Relaxed crystal structures

ZrN (Fm-3m), relaxed in PBE:
{"group": "Fm-3m", "cell": {"a": 4.595}, "sites": [["Zr", "4a", 0, 0, 0], ["N", "4b", 0.5, 0.5, 0.5]]}

YN (Fm-3m), relaxed in PBE:
{"group": "Fm-3m", "cell": {"a": 4.906}, "sites": [["Y", "4a", 0, 0, 0], ["N", "4b", 0.5, 0.5, 0.5]]}

ZrO (Fm-3m), relaxed in PBE:
{"group": "Fm-3m", "cell": {"a": 4.596}, "sites": [["Zr", "4a", 0, 0, 0], ["O", "4b", 0.5, 0.5, 0.5]]}
